Relaxed crystal structures

SrCa(O2)2 (C2/m), relaxed in r2SCAN:
{"group": "C2/m", "cell": {"a": 7.563, "b": 3.395, "c": 6.839, "beta": 117.66}, "sites": [["Sr", "2a", 0, 0, 0], ["Ca", "2c", 0, 0, 0.5], ["O", "4i", 0.3836, 0, 0.1975], ["O", "4i", 0.6057, 0, 0.328]]}

SrCa5O6 (C2/m), relaxed in r2SCAN:
{"group": "C2/m", "cell": {"a": 5.954, "b": 10.315, "c": 5.949, "beta": 109.48}, "sites": [["Ca", "2a", 0, 0, 0], ["Ca", "4g", 0, 0.3317, 0], ["Ca", "4h", 0, 0.1666, 0.5], ["Sr", "2d", 0, 0.5, 0.5], ["O", "4i", 0.2418, 0, 0.7565], ["O", "8j", 0.2567, 0.3281, 0.7538]]}
